Relaxed structures from a DFT study of Cl substituting for Co at the coincidence interface of B20 CoSi(001) with two sheets of graphene

They can include metastable forms and reference structures, such as a clean host or a free molecule. Learned potentials proposed many of the starting structures, and made any amorphous part.

A periodic cell (C60ClCo47Si48), relaxed in r2SCAN+rVV10 with the first 46 atoms held:
156
Lattice="8.7486 0 0 0 8.7486 0 1.9064 1.4703 21.3063" pbc="T T T"
C 3.593 1.201 15.536
C 2.238 1.596 15.544
C 1.842 2.95 15.548
C 3.99 8.596 15.549
C 5.925 1.786 15.564
C 4.571 2.179 15.555
C 8.259 2.369 15.584
C 6.903 2.764 15.576
C 9.238 3.348 15.565
C 4.177 3.535 15.566
C 2.821 3.928 15.556
C 6.508 4.119 15.555
C 5.155 4.514 15.559
C 8.843 4.702 15.559
C 7.488 5.097 15.554
C 2.426 5.284 15.564
C 9.821 5.679 15.573
C 4.761 5.868 15.554
C 3.407 6.262 15.568
C 7.092 6.451 15.572
C 5.738 6.847 15.556
C 9.427 7.034 15.595
C 8.072 7.43 15.605
C 3.01 7.617 15.573
C 1.655 8.012 15.579
C 5.343 8.201 15.555
C 7.677 8.786 15.586
C 6.32 9.18 15.57
C 10.008 9.366 15.568
C 8.655 9.762 15.577
Co 3.533 2.921 18.769
Co 7.903 2.899 18.754
Si 2.714 5.113 18.761
Si 7.092 5.099 18.757
Co 3.523 7.294 18.759
Co 7.903 7.28 18.751
Si 2.715 9.491 18.763
Si 7.088 9.472 18.757
Si 5.713 2.848 19.347
Si 10.085 2.848 19.347
Si 5.711 7.226 19.334
Si 10.083 7.224 19.342
Co 4.876 5.074 19.565
Co 9.248 5.068 19.566
Co 4.873 9.445 19.571
Co 9.249 9.444 19.57
Co 3.854 0.491 0.406
Co 8.227 0.491 0.406
Si 2.975 2.717 0.354
Si 7.349 2.715 0.356
Co 3.855 4.865 0.403
Co 8.228 4.865 0.404
Si 2.975 7.09 0.356
Si 7.349 7.09 0.357
Co 1.65 1.402 1.689
Co 6.027 1.399 1.689
Si 0.786 3.546 1.732
Si 5.16 3.545 1.731
Co 1.651 5.774 1.688
Co 6.026 5.773 1.686
Si 0.785 7.921 1.733
Si 5.161 7.92 1.733
Si 3.79 1.358 2.539
Si 8.166 1.353 2.541
Si 3.791 5.733 2.533
Si 8.168 5.731 2.537
Co 2.925 3.59 2.584
Co 7.299 3.589 2.586
Co 2.924 7.968 2.581
Co 7.298 7.966 2.587
Si 1.602 0.54 3.909
Si 5.981 0.537 3.916
Co 0.73 2.674 3.858
Co 5.106 2.675 3.859
Si 1.598 4.9 3.909
Si 5.983 4.913 3.902
Co 0.732 7.055 3.858
Co 5.108 7.054 3.861
Si 2.959 2.732 4.724
Si 7.342 2.713 4.711
Si 2.968 7.106 4.704
Si 7.347 7.101 4.718
Co 3.832 0.502 4.764
Co 8.212 0.498 4.779
Co 3.838 4.875 4.752
Co 8.215 4.855 4.752
Co 6.041 1.404 6.048
Co 1.655 5.792 6.014
Co 6.039 5.778 6.029
Co 1.626 1.414 6.054
Si 5.155 3.558 6.064
Si 0.768 7.927 6.092
Si 5.158 7.934 6.097
Si 0.742 3.509 6.167
Si 3.752 1.379 6.888
Co 2.89 3.612 6.915
Co 7.292 3.555 6.901
Si 8.163 5.702 6.886
Si 3.825 5.76 6.864
Co 7.274 7.944 6.92
Co 2.92 7.958 6.888
Si 8.233 1.392 6.975
Co 5.137 2.687 8.142
Co 0.733 7.048 8.184
Co 5.151 7.049 8.219
Si 1.726 5.077 8.285
Si 1.536 9.225 8.344
Si 6.033 4.89 8.411
Si 5.919 9.255 8.396
Si 7.249 2.565 8.946
Si 3.084 2.749 9.014
Co 8.272 4.744 8.963
Co 3.844 4.897 8.958
Si 7.365 6.949 9.023
Si 2.994 7.083 9.035
Co 8.119 9.157 9.002
Co 3.711 9.316 8.992
Cl 9.63 3.266 9.893
C 3.604 1.144 12.331
C 7.294 1.336 12.336
C 5.938 1.729 12.297
C 5.542 3.082 12.315
C 4.187 3.476 12.339
C 3.79 4.831 12.324
C 6.125 5.414 12.315
C 4.77 5.81 12.281
C 7.104 6.393 12.324
C 2.041 6.58 12.349
C 4.376 7.164 12.278
C 3.021 7.558 12.305
C 6.708 7.748 12.275
C 5.354 8.142 12.259
C 9.043 8.332 12.328
C 7.688 8.728 12.298
C 2.626 8.914 12.342
C 4.959 9.498 12.267
C 3.208 2.499 12.41
C 6.521 4.061 12.356
C 2.435 5.225 12.399
C 8.459 5.998 12.392
C 9.437 6.977 12.352
C 1.272 9.311 12.39
C 9.626 1.913 12.497
C 8.27 2.31 12.461
C 1.858 2.893 12.53
C 7.874 3.666 12.459
C 1.461 4.251 12.524
C 8.853 4.646 12.495
Co 2.64 4.163 20.847
Co 7.016 4.157 20.847
Si 7.896 6.391 20.849
Co 2.639 8.536 20.848
Co 7.015 8.531 20.846
Si 3.521 2.02 20.856
Si 7.895 2.015 20.853
Si 3.522 6.395 20.852

A periodic cell (C60ClCo47Si48), relaxed in r2SCAN+rVV10 with the first 46 atoms held:
156
Lattice="8.7486 0 0 0 8.7486 0 1.9064 1.4703 21.3063" pbc="T T T"
C 3.593 1.201 15.536
C 2.238 1.596 15.544
C 1.842 2.95 15.548
C 3.99 8.596 15.549
C 5.925 1.786 15.564
C 4.571 2.179 15.555
C 8.259 2.369 15.584
C 6.903 2.764 15.576
C 9.238 3.348 15.565
C 4.177 3.535 15.566
C 2.821 3.928 15.556
C 6.508 4.119 15.555
C 5.155 4.514 15.559
C 8.843 4.702 15.559
C 7.488 5.097 15.554
C 2.426 5.284 15.564
C 9.821 5.679 15.573
C 4.761 5.868 15.554
C 3.407 6.262 15.568
C 7.092 6.451 15.572
C 5.738 6.847 15.556
C 9.427 7.034 15.595
C 8.072 7.43 15.605
C 3.01 7.617 15.573
C 1.655 8.012 15.579
C 5.343 8.201 15.555
C 7.677 8.786 15.586
C 6.32 9.18 15.57
C 10.008 9.366 15.568
C 8.655 9.762 15.577
Co 3.533 2.921 18.769
Co 7.903 2.899 18.754
Si 2.714 5.113 18.761
Si 7.092 5.099 18.757
Co 3.523 7.294 18.759
Co 7.903 7.28 18.751
Si 2.715 9.491 18.763
Si 7.088 9.472 18.757
Si 5.713 2.848 19.347
Si 10.085 2.848 19.347
Si 5.711 7.226 19.334
Si 10.083 7.224 19.342
Co 4.876 5.074 19.565
Co 9.248 5.068 19.566
Co 4.873 9.445 19.571
Co 9.249 9.444 19.57
Co 3.859 0.49 0.402
Co 8.232 0.491 0.402
Si 2.98 2.717 0.351
Si 7.353 2.716 0.353
Co 3.859 4.865 0.401
Co 8.232 4.865 0.399
Si 2.98 7.089 0.352
Si 7.353 7.089 0.353
Co 1.66 1.402 1.683
Co 6.032 1.399 1.683
Si 0.792 3.547 1.727
Si 5.167 3.545 1.727
Co 1.659 5.773 1.682
Co 6.031 5.772 1.682
Si 0.794 7.922 1.725
Si 5.167 7.918 1.727
Si 3.801 1.357 2.531
Si 8.175 1.359 2.529
Si 3.802 5.731 2.533
Si 8.174 5.73 2.527
Co 2.932 3.589 2.578
Co 7.304 3.591 2.578
Co 2.935 7.965 2.576
Co 7.304 7.962 2.578
Co 0.745 7.053 3.844
Si 1.621 0.54 3.894
Si 5.99 0.535 3.901
Co 0.743 2.679 3.855
Co 5.117 2.673 3.854
Si 1.612 4.909 3.893
Si 5.984 4.909 3.905
Co 5.125 7.05 3.858
Co 8.223 0.497 4.734
Si 2.98 2.728 4.707
Si 7.353 2.724 4.705
Co 8.217 4.86 4.742
Si 2.987 7.1 4.699
Si 7.357 7.087 4.702
Co 3.854 0.496 4.76
Co 3.847 4.869 4.752
Co 1.684 1.406 6.021
Co 6.052 1.41 6.032
Co 1.67 5.784 6.005
Si 5.158 3.534 6.075
Si 0.787 3.558 6.099
Co 6.043 5.758 6.052
Si 0.807 7.936 6.055
Si 5.171 7.921 6.087
Si 3.814 1.355 6.905
Si 8.205 1.361 6.85
Co 2.929 3.563 6.909
Co 7.298 3.605 6.931
Si 3.766 5.73 6.903
Si 8.203 5.706 6.876
Co 2.934 7.966 6.888
Co 7.316 7.965 6.861
Co 0.749 7.047 8.125
Co 0.772 2.681 8.189
Co 5.167 2.674 8.221
Co 5.158 7.046 8.191
Si 1.548 4.894 8.332
Si 5.865 4.857 8.309
Si 5.998 9.248 8.416
Si 1.663 9.269 8.429
Co 8.251 9.211 8.941
Si 7.354 2.489 8.957
Si 2.991 2.628 9.027
Co 3.732 4.844 9.011
Si 2.962 7.031 9.01
Si 7.343 7.213 8.992
Co 3.828 9.208 8.987
Cl 7.399 5.237 10.007
C 3.498 1.14 12.261
C 5.832 1.724 12.338
C 9.517 1.912 12.348
C 3.102 2.496 12.283
C 1.746 2.891 12.334
C 4.082 3.474 12.319
C 3.686 4.829 12.329
C 2.329 5.223 12.348
C 2.914 7.554 12.31
C 2.518 8.91 12.279
C 1.163 9.306 12.31
C 4.854 9.493 12.288
C 7.185 1.328 12.376
C 8.164 2.308 12.413
C 5.437 3.08 12.375
C 1.35 4.245 12.401
C 4.666 5.807 12.412
C 1.933 6.577 12.356
C 9.328 6.972 12.424
C 4.269 7.161 12.362
C 6.601 7.742 12.448
C 5.247 8.138 12.362
C 8.934 8.327 12.373
C 7.58 8.723 12.393
C 7.769 3.659 12.516
C 6.41 4.056 12.514
C 8.749 4.639 12.529
C 6.014 5.412 12.546
C 8.354 5.997 12.558
C 6.994 6.393 12.576
Si 7.898 2.015 20.85
Co 2.644 4.163 20.845
Co 7.019 4.157 20.844
Si 3.526 6.395 20.849
Si 7.899 6.391 20.847
Co 2.643 8.536 20.845
Co 7.019 8.53 20.843
Si 3.525 2.02 20.853

A periodic cell (C60ClCo47Si48), relaxed in r2SCAN+rVV10 with the first 46 atoms held:
156
Lattice="8.7486 0 0 0 8.7486 0 1.9064 1.4703 21.3063" pbc="T T T"
C 3.593 1.201 15.536
C 2.238 1.596 15.544
C 1.842 2.95 15.548
C 3.99 8.596 15.549
C 5.925 1.786 15.564
C 4.571 2.179 15.555
C 8.259 2.369 15.584
C 6.903 2.764 15.576
C 9.238 3.348 15.565
C 4.177 3.535 15.566
C 2.821 3.928 15.556
C 6.508 4.119 15.555
C 5.155 4.514 15.559
C 8.843 4.702 15.559
C 7.488 5.097 15.554
C 2.426 5.284 15.564
C 9.821 5.679 15.573
C 4.761 5.868 15.554
C 3.407 6.262 15.568
C 7.092 6.451 15.572
C 5.738 6.847 15.556
C 9.427 7.034 15.595
C 8.072 7.43 15.605
C 3.01 7.617 15.573
C 1.655 8.012 15.579
C 5.343 8.201 15.555
C 7.677 8.786 15.586
C 6.32 9.18 15.57
C 10.008 9.366 15.568
C 8.655 9.762 15.577
Co 3.533 2.921 18.769
Co 7.903 2.899 18.754
Si 2.714 5.113 18.761
Si 7.092 5.099 18.757
Co 3.523 7.294 18.759
Co 7.903 7.28 18.751
Si 2.715 9.491 18.763
Si 7.088 9.472 18.757
Si 5.713 2.848 19.347
Si 10.085 2.848 19.347
Si 5.711 7.226 19.334
Si 10.083 7.224 19.342
Co 4.876 5.074 19.565
Co 9.248 5.068 19.566
Co 4.873 9.445 19.571
Co 9.249 9.444 19.57
Co 3.856 0.492 0.401
Co 8.23 0.493 0.399
Si 2.977 2.717 0.35
Si 7.351 2.716 0.352
Co 3.857 4.865 0.398
Co 8.23 4.866 0.398
Si 2.979 7.09 0.352
Si 7.351 7.09 0.352
Co 1.655 1.402 1.681
Co 6.027 1.4 1.681
Si 0.789 3.548 1.725
Si 5.163 3.545 1.726
Co 1.657 5.777 1.679
Co 6.029 5.773 1.678
Si 0.789 7.923 1.724
Si 5.163 7.921 1.723
Si 3.797 1.359 2.531
Si 8.17 1.361 2.529
Si 3.798 5.73 2.529
Si 8.171 5.734 2.524
Co 2.93 3.591 2.575
Co 7.301 3.589 2.575
Co 2.928 7.967 2.576
Co 7.301 7.971 2.573
Co 0.739 2.681 3.848
Co 5.113 7.05 3.845
Co 0.738 7.057 3.846
Si 1.607 0.541 3.896
Si 5.98 0.54 3.901
Co 5.116 2.679 3.857
Si 1.615 4.913 3.889
Si 5.982 4.908 3.896
Co 3.838 0.5 4.746
Co 8.21 0.501 4.747
Si 2.978 2.727 4.704
Si 7.351 2.724 4.707
Co 8.221 4.872 4.727
Si 2.977 7.099 4.697
Si 7.348 7.103 4.691
Co 3.848 4.86 4.758
Co 1.66 1.42 6.015
Co 6.033 1.397 6.04
Co 1.682 5.778 6.006
Co 6.048 5.785 6.016
Si 5.166 3.547 6.104
Si 0.794 3.565 6.08
Si 0.786 7.946 6.075
Si 5.15 7.912 6.055
Si 8.204 5.751 6.83
Si 3.772 1.354 6.899
Si 8.174 1.358 6.905
Co 2.928 3.57 6.913
Co 7.308 3.624 6.863
Si 3.797 5.713 6.899
Co 2.919 7.943 6.89
Co 7.291 7.997 6.898
Co 0.803 7.062 8.133
Co 5.189 2.642 8.234
Co 9.463 2.664 8.18
Co 5.143 7.038 8.161
Si 5.879 9.226 8.309
Si 1.537 9.268 8.342
Si 1.66 4.91 8.425
Si 6.006 4.908 8.428
Co 8.251 4.934 8.937
Si 7.374 6.967 8.923
Si 2.966 2.637 9.02
Si 7.351 2.908 9.027
Co 3.827 4.818 9.001
Si 2.994 7 9.01
Co 3.734 9.205 8.989
Cl 7.303 8.872 10.082
C 3.756 4.787 12.229
C 2.397 5.182 12.245
C 3.568 1.097 12.326
C 3.171 2.452 12.283
C 1.813 2.846 12.281
C 4.151 3.43 12.273
C 1.419 4.203 12.267
C 8.813 4.599 12.324
C 4.735 5.767 12.305
C 2.002 6.537 12.313
C 2.985 7.514 12.327
C 2.586 8.868 12.34
C 9.584 1.869 12.387
C 5.505 3.035 12.362
C 7.835 3.619 12.38
C 6.481 4.017 12.364
C 6.088 5.372 12.36
C 8.419 5.954 12.407
C 9.398 6.932 12.424
C 4.341 7.121 12.354
C 1.231 9.263 12.418
C 4.923 9.451 12.429
C 5.9 1.684 12.486
C 8.23 2.264 12.465
C 7.064 6.35 12.466
C 5.318 8.096 12.479
C 9.004 8.285 12.542
C 7.254 1.291 12.608
C 6.67 7.7 12.595
C 7.652 8.68 12.676
Si 7.897 2.016 20.849
Co 2.642 4.164 20.845
Co 7.018 4.158 20.843
Si 3.524 6.396 20.848
Si 7.897 6.391 20.846
Co 2.641 8.536 20.844
Co 7.017 8.531 20.842
Si 3.524 2.021 20.852

A periodic cell (C60ClCo47Si48), relaxed in r2SCAN+rVV10 with the first 46 atoms held:
156
Lattice="8.7486 0 0 0 8.7486 0 1.9064 1.4703 21.3063" pbc="T T T"
C 3.593 1.201 15.536
C 2.238 1.596 15.544
C 1.842 2.95 15.548
C 3.99 8.596 15.549
C 5.925 1.786 15.564
C 4.571 2.179 15.555
C 8.259 2.369 15.584
C 6.903 2.764 15.576
C 9.238 3.348 15.565
C 4.177 3.535 15.566
C 2.821 3.928 15.556
C 6.508 4.119 15.555
C 5.155 4.514 15.559
C 8.843 4.702 15.559
C 7.488 5.097 15.554
C 2.426 5.284 15.564
C 9.821 5.679 15.573
C 4.761 5.868 15.554
C 3.407 6.262 15.568
C 7.092 6.451 15.572
C 5.738 6.847 15.556
C 9.427 7.034 15.595
C 8.072 7.43 15.605
C 3.01 7.617 15.573
C 1.655 8.012 15.579
C 5.343 8.201 15.555
C 7.677 8.786 15.586
C 6.32 9.18 15.57
C 10.008 9.366 15.568
C 8.655 9.762 15.577
Co 3.533 2.921 18.769
Co 7.903 2.899 18.754
Si 2.714 5.113 18.761
Si 7.092 5.099 18.757
Co 3.523 7.294 18.759
Co 7.903 7.28 18.751
Si 2.715 9.491 18.763
Si 7.088 9.472 18.757
Si 5.713 2.848 19.347
Si 10.085 2.848 19.347
Si 5.711 7.226 19.334
Si 10.083 7.224 19.342
Co 4.876 5.074 19.565
Co 9.248 5.068 19.566
Co 4.873 9.445 19.571
Co 9.249 9.444 19.57
Co 3.855 0.491 0.403
Co 8.229 0.491 0.401
Si 2.977 2.716 0.351
Si 7.35 2.715 0.353
Co 3.856 4.865 0.401
Co 8.229 4.866 0.4
Si 2.977 7.089 0.353
Si 7.349 7.089 0.354
Co 1.654 1.4 1.683
Co 6.026 1.398 1.683
Si 0.789 3.548 1.725
Si 5.162 3.544 1.728
Co 1.654 5.776 1.683
Co 6.027 5.773 1.683
Si 0.787 7.92 1.728
Si 5.162 7.918 1.728
Si 3.796 1.357 2.534
Si 8.168 1.356 2.529
Si 3.796 5.731 2.532
Si 8.169 5.732 2.529
Co 2.929 3.592 2.577
Co 7.298 3.588 2.579
Co 2.927 7.963 2.58
Co 7.298 7.965 2.579
Co 0.737 2.679 3.845
Si 1.604 0.534 3.894
Si 5.977 0.534 3.906
Co 5.117 2.676 3.859
Si 1.613 4.915 3.895
Si 5.982 4.909 3.902
Co 5.11 7.047 3.856
Co 0.735 7.054 3.856
Co 8.208 0.486 4.744
Si 2.978 2.726 4.7
Si 7.349 2.713 4.703
Co 8.216 4.872 4.736
Si 2.972 7.102 4.709
Si 7.345 7.099 4.707
Co 3.838 0.495 4.753
Co 3.846 4.871 4.762
Co 1.658 1.409 6.005
Co 1.674 5.781 6.023
Co 6.043 5.785 6.034
Co 6.033 1.383 6.052
Si 5.162 3.548 6.087
Si 0.797 3.562 6.057
Si 0.776 7.932 6.102
Si 5.147 7.907 6.077
Si 8.191 1.332 6.88
Si 3.753 1.357 6.901
Co 2.922 3.594 6.889
Co 7.306 3.594 6.861
Si 3.804 5.727 6.911
Si 8.195 5.735 6.854
Co 2.917 7.936 6.912
Co 7.287 7.979 6.934
Co 0.735 2.672 8.127
Co 5.146 2.674 8.189
Co 5.153 7.049 8.223
Co 0.759 7.057 8.194
Si 5.848 9.234 8.304
Si 1.53 9.269 8.334
Si 1.653 4.894 8.436
Si 5.987 4.873 8.422
Co 8.242 4.838 8.947
Si 2.95 2.658 9.006
Si 7.333 2.84 8.991
Co 3.816 4.829 9.002
Si 7.339 6.863 8.96
Si 2.978 6.999 9.031
Co 3.714 9.221 9.005
Cl 7.355 0.871 10.022
C 3.785 4.819 12.236
C 2.427 5.214 12.247
C 3.598 1.132 12.33
C 3.199 2.486 12.309
C 1.842 2.88 12.309
C 4.18 3.463 12.302
C 1.449 4.235 12.286
C 8.844 4.63 12.329
C 6.118 5.403 12.332
C 4.765 5.8 12.278
C 2.032 6.569 12.291
C 4.371 7.154 12.307
C 3.014 7.547 12.298
C 2.616 8.902 12.323
C 9.614 1.903 12.414
C 5.533 3.068 12.406
C 7.865 3.651 12.411
C 6.511 4.048 12.384
C 8.45 5.985 12.369
C 7.096 6.382 12.393
C 9.428 6.964 12.377
C 5.348 8.131 12.408
C 1.262 9.297 12.406
C 4.953 9.487 12.422
C 5.927 1.717 12.532
C 8.261 2.299 12.521
C 6.702 7.736 12.482
C 9.033 8.317 12.483
C 7.283 1.323 12.642
C 7.68 8.711 12.605
Co 2.642 4.163 20.846
Co 7.017 4.157 20.844
Si 3.524 6.395 20.849
Si 7.896 6.391 20.847
Co 2.64 8.536 20.845
Co 7.016 8.53 20.844
Si 3.523 2.02 20.853
Si 7.896 2.015 20.85

A periodic cell (C60Co48Si48), relaxed in r2SCAN+rVV10 with the first 46 atoms held:
156
Lattice="8.7486 0 0 0 8.7486 0 1.9064 1.4703 21.3063" pbc="T T T"
C 3.593 1.201 15.536
C 2.238 1.596 15.544
C 1.842 2.95 15.548
C 3.99 8.596 15.549
C 5.925 1.786 15.564
C 4.571 2.179 15.555
C 8.259 2.369 15.584
C 6.903 2.764 15.576
C 9.238 3.348 15.565
C 4.177 3.535 15.566
C 2.821 3.928 15.556
C 6.508 4.119 15.555
C 5.155 4.514 15.559
C 8.843 4.702 15.559
C 7.488 5.097 15.554
C 2.426 5.284 15.564
C 9.821 5.679 15.573
C 4.761 5.868 15.554
C 3.407 6.262 15.568
C 7.092 6.451 15.572
C 5.738 6.847 15.556
C 9.427 7.034 15.595
C 8.072 7.43 15.605
C 3.01 7.617 15.573
C 1.655 8.012 15.579
C 5.343 8.201 15.555
C 7.677 8.786 15.586
C 6.32 9.18 15.57
C 10.008 9.366 15.568
C 8.655 9.762 15.577
Co 3.533 2.921 18.769
Co 7.903 2.899 18.754
Si 2.714 5.113 18.761
Si 7.092 5.099 18.757
Co 3.523 7.294 18.759
Co 7.903 7.28 18.751
Si 2.715 9.491 18.763
Si 7.088 9.472 18.757
Si 5.713 2.848 19.347
Si 10.085 2.848 19.347
Si 5.711 7.226 19.334
Si 10.083 7.224 19.342
Co 4.876 5.074 19.565
Co 9.248 5.068 19.566
Co 4.873 9.445 19.571
Co 9.249 9.444 19.57
Co 3.857 0.488 0.421
Co 8.23 0.488 0.422
Si 2.977 2.717 0.366
Si 7.351 2.716 0.368
Co 3.857 4.863 0.42
Co 8.23 4.863 0.42
Si 2.977 7.09 0.368
Si 7.351 7.089 0.368
Co 1.657 1.399 1.707
Co 6.031 1.398 1.706
Co 1.657 5.773 1.707
Co 6.031 5.772 1.705
Si 0.79 3.544 1.754
Si 5.164 3.543 1.752
Si 0.79 7.918 1.754
Si 5.164 7.916 1.753
Si 3.798 1.354 2.562
Si 8.172 1.354 2.562
Co 2.928 3.589 2.611
Co 7.302 3.589 2.611
Si 3.798 5.728 2.562
Si 8.172 5.728 2.562
Co 2.928 7.963 2.611
Co 7.302 7.963 2.611
Si 1.611 0.535 3.94
Si 5.985 0.535 3.939
Co 0.741 2.675 3.891
Co 5.115 2.675 3.89
Si 1.612 4.91 3.94
Si 5.985 4.909 3.94
Co 0.741 7.049 3.891
Co 5.115 7.049 3.89
Si 2.977 2.721 4.749
Si 7.351 2.72 4.748
Si 2.977 7.095 4.749
Si 7.351 7.094 4.748
Co 3.844 0.491 4.796
Co 8.219 0.49 4.794
Co 3.844 4.865 4.797
Co 8.219 4.864 4.795
Co 1.67 1.4 6.081
Co 6.043 1.401 6.08
Si 0.791 3.548 6.135
Si 5.164 3.548 6.134
Co 1.671 5.776 6.082
Co 6.044 5.776 6.081
Si 0.79 7.921 6.135
Si 5.163 7.921 6.134
Si 3.804 1.345 6.946
Si 8.178 1.34 6.944
Si 8.181 5.716 6.945
Co 2.924 3.578 6.953
Co 7.297 3.575 6.951
Si 3.806 5.717 6.95
Co 7.296 7.945 6.952
Co 2.924 7.95 6.954
Co 0.782 2.659 8.239
Co 5.157 2.666 8.242
Co 0.783 7.038 8.242
Co 5.155 7.039 8.243
Si 1.625 4.884 8.472
Si 5.996 4.885 8.472
Si 1.618 9.258 8.464
Si 5.989 9.261 8.457
Si 7.374 2.624 9.043
Co 8.194 4.816 9.041
Si 7.371 6.991 9.046
Co 3.809 9.206 9.048
Co 8.18 9.189 9.041
Si 2.998 2.635 9.051
Co 3.813 4.827 9.059
Si 2.997 7.007 9.054
C 3.581 1.118 12.237
C 3.185 2.473 12.241
C 1.83 2.869 12.243
C 5.518 3.055 12.248
C 4.165 3.45 12.231
C 1.435 4.223 12.235
C 8.83 4.619 12.238
C 3.768 4.806 12.213
C 2.412 5.201 12.227
C 4.748 5.785 12.243
C 2.017 6.555 12.246
C 4.936 9.471 12.237
C 7.268 1.307 12.266
C 5.914 1.702 12.252
C 9.601 1.89 12.26
C 8.247 2.286 12.274
C 7.85 3.639 12.26
C 6.495 4.035 12.262
C 6.101 5.388 12.262
C 8.434 5.974 12.252
C 7.079 6.367 12.267
C 9.413 6.951 12.253
C 4.353 7.138 12.262
C 2.998 7.533 12.256
C 6.684 7.721 12.262
C 5.33 8.116 12.258
C 9.018 8.305 12.254
C 7.663 8.701 12.255
C 2.601 8.888 12.252
C 1.248 9.285 12.258
Si 3.524 2.019 20.865
Si 7.897 2.015 20.861
Co 2.642 4.162 20.856
Co 7.017 4.157 20.855
Si 3.524 6.395 20.861
Si 7.897 6.39 20.858
Co 2.641 8.535 20.856
Co 7.017 8.529 20.854

A slab (C60ClCo47Si48, net moment 1.2 μB), relaxed in r2SCAN+rVV10 with the first 46 atoms held:
156
Lattice="8.7486 0 0 0 8.7486 0 0 0 31.25" pbc="T T F"
C 6.32 0.431 9.846
C 1.259 0.617 9.844
C 3.593 1.201 9.812
C 2.238 1.596 9.82
C 5.925 1.786 9.84
C 4.571 2.179 9.831
C 1.842 2.95 9.824
C 0.489 3.348 9.842
C 4.177 3.535 9.842
C 2.821 3.928 9.833
C 6.508 4.119 9.832
C 5.155 4.514 9.836
C 0.094 4.702 9.836
C 7.488 5.097 9.831
C 2.426 5.284 9.84
C 1.072 5.679 9.85
C 4.761 5.868 9.831
C 3.407 6.262 9.844
C 7.092 6.451 9.848
C 5.738 6.847 9.833
C 3.01 7.617 9.849
C 5.343 8.201 9.832
C 3.99 8.596 9.825
C 7.677 0.037 9.863
C 8.655 1.013 9.854
C 8.259 2.369 9.861
C 6.903 2.764 9.853
C 0.678 7.034 9.872
C 8.072 7.43 9.881
C 1.655 8.012 9.856
Si 2.715 0.742 13.039
Si 7.088 0.723 13.034
Co 3.533 2.921 13.045
Co 7.903 2.899 13.03
Si 2.714 5.113 13.038
Si 7.092 5.099 13.033
Co 3.523 7.294 13.036
Co 7.903 7.28 13.028
Si 1.336 2.848 13.624
Si 5.713 2.848 13.624
Si 1.334 7.224 13.619
Si 5.711 7.226 13.61
Co 0.5 0.695 13.847
Co 4.873 0.696 13.848
Co 0.499 5.068 13.842
Co 4.876 5.074 13.842
C 2.672 0.177 6.479
C 1.318 0.572 6.482
C 5.005 0.76 6.478
C 3.651 1.155 6.476
C 7.338 1.343 6.483
C 5.984 1.739 6.48
C 0.923 1.927 6.481
C 8.317 2.322 6.483
C 3.255 2.51 6.476
C 1.901 2.905 6.478
C 5.588 3.093 6.479
C 4.234 3.488 6.477
C 7.921 3.676 6.482
C 6.567 4.072 6.481
C 1.506 4.26 6.479
C 0.151 4.655 6.482
C 3.839 4.843 6.478
C 2.484 5.238 6.479
C 6.172 5.426 6.481
C 4.817 5.821 6.479
C 8.505 6.009 6.484
C 7.15 6.405 6.484
C 2.089 6.593 6.482
C 0.735 6.988 6.485
C 4.422 7.176 6.479
C 3.067 7.571 6.48
C 6.755 7.759 6.483
C 5.4 8.154 6.48
C 0.339 8.342 6.485
C 7.733 8.738 6.485
Co 7.006 4.149 15.148
Co 7.005 8.523 15.149
Si 3.519 2.003 15.161
Si 7.893 1.998 15.158
Co 2.631 4.154 15.151
Si 3.52 6.379 15.157
Si 7.894 6.375 15.153
Co 2.63 8.528 15.15
Co 1.384 1.938 16.029
Co 5.76 1.937 16.026
Si 0.498 4.177 15.965
Si 4.872 4.178 15.963
Co 1.385 6.312 16.026
Co 5.76 6.311 16.025
Si 0.499 8.551 15.966
Si 4.872 8.552 15.965
Co 3.566 2.859 17.311
Co 7.94 2.857 17.31
Co 3.567 7.234 17.31
Co 7.941 7.234 17.307
Si 2.698 0.629 17.367
Si 7.07 0.628 17.366
Si 2.697 5.004 17.365
Si 7.071 5.003 17.362
Co 0.459 0.677 18.222
Co 4.835 0.679 18.224
Si 1.33 2.814 18.174
Si 5.704 2.812 18.174
Co 4.835 5.05 18.221
Co 0.46 5.051 18.218
Si 1.333 7.189 18.172
Si 5.705 7.191 18.17
Co 2.647 4.135 19.499
Co 7.019 4.13 19.495
Si 7.895 6.37 19.54
Co 2.651 8.508 19.503
Co 7.013 8.512 19.506
Si 3.513 1.995 19.551
Si 7.886 1.991 19.555
Si 3.521 6.369 19.553
Co 1.377 1.948 20.415
Co 5.741 1.944 20.434
Si 0.511 4.18 20.355
Si 4.887 4.178 20.36
Co 1.382 6.321 20.416
Co 5.753 6.323 20.398
Si 0.513 8.559 20.357
Si 4.883 8.564 20.372
Co 3.563 2.869 21.695
Co 7.944 2.874 21.686
Si 7.069 5.013 21.746
Co 7.963 7.242 21.663
Co 3.595 7.255 21.7
Si 2.692 0.625 21.757
Si 7.06 0.642 21.772
Si 2.688 5.013 21.76
Si 5.732 7.188 22.532
Co 0.451 0.651 22.578
Si 1.304 2.811 22.579
Si 5.683 2.802 22.607
Co 0.451 5.024 22.575
Co 4.821 5.057 22.551
Si 1.332 7.182 22.572
Co 4.825 0.699 22.689
Co 7.019 4.078 23.84
Co 7.068 8.482 23.833
Co 2.706 4.102 23.885
Co 2.678 8.482 23.869
Si 3.454 1.968 23.975
Si 7.823 1.931 24.088
Si 7.967 6.342 24.113
Si 3.59 6.361 24.155
Co 5.806 6.294 24.645
Co 1.301 1.903 24.706
Si 0.51 4.112 24.747
Si 4.918 4.218 24.722
Co 1.388 6.266 24.685
Si 0.522 8.461 24.742
Si 4.961 8.418 24.796
Cl 4.789 0.469 26.722
